Relaxed structures: F-43m InP(110) on Fd-3m Gd2Ti2O7(110)

3 cells of InP(110) on 1 of Gd2Ti2O7(110), with [1-1-2] along [1-10]; the film is strained by −0.6% and −0.6% in the plane and +0.6% along its normal. The learned potential PET-MAD placed the film on the substrate, for up to three pairs of terminations. DFT then relaxed up to 6 Å on each side of the interface, with the rest of the substrate held and the rest of the film rigid, and the same atoms of each slab alone.

The strained slab of F-43m InP(110) alone (33 In and 33 P atoms), relaxed in r2SCAN+rVV10:
66
Lattice="7.1646 0 0 0 10.1322 0 0 0 34.56" pbc="T T F"
P 5.821 2.603 6.589
P 3.433 5.98 6.589
P 1.044 9.358 6.589
In 0.869 1.634 7.253
In 5.645 5.011 7.253
In 3.257 8.389 7.253
In 4.795 1.875 8.821
In 2.407 5.252 8.822
In 0.019 8.63 8.822
P 2.394 2.711 8.937
P 0.006 6.089 8.938
P 4.783 9.466 8.937
In 1.192 1.866 11.033
P 5.95 2.697 10.977
In 5.969 5.243 11.033
P 3.562 6.075 10.978
In 3.581 8.62 11.032
P 1.173 9.452 10.978
In 4.79 1.88 13.096
P 2.393 2.716 13.095
In 2.402 5.257 13.096
P 0.004 6.093 13.095
In 0.014 8.634 13.096
P 4.781 9.471 13.095
In 1.208 1.88 15.188
P 5.975 2.716 15.188
In 5.984 5.257 15.188
P 3.587 6.093 15.188
In 3.596 8.634 15.188
P 1.199 9.471 15.188
In 4.79 1.88 17.281
P 2.393 2.716 17.281
In 2.402 5.257 17.281
P 0.004 6.093 17.281
In 0.014 8.634 17.281
P 4.781 9.471 17.281
In 1.208 1.88 19.374
P 5.975 2.716 19.373
In 5.984 5.257 19.374
P 3.587 6.093 19.373
In 3.596 8.634 19.374
P 1.199 9.471 19.373
In 4.79 1.88 21.466
P 2.393 2.716 21.466
In 2.402 5.257 21.466
P 0.004 6.093 21.466
In 0.014 8.634 21.466
P 4.781 9.471 21.466
In 1.19 1.865 23.522
In 5.966 5.242 23.522
In 3.578 8.62 23.522
P 5.949 2.697 23.583
P 3.561 6.075 23.583
P 1.173 9.452 23.583
P 2.388 2.709 25.623
P 0 6.087 25.623
P 4.776 9.464 25.623
In 4.78 1.868 25.727
In 2.392 5.245 25.727
In 0.004 8.623 25.727
In 0.864 1.635 27.3
In 5.64 5.012 27.3
In 3.252 8.39 27.3
P 5.823 2.607 27.962
P 3.435 5.984 27.962
P 1.047 9.362 27.962
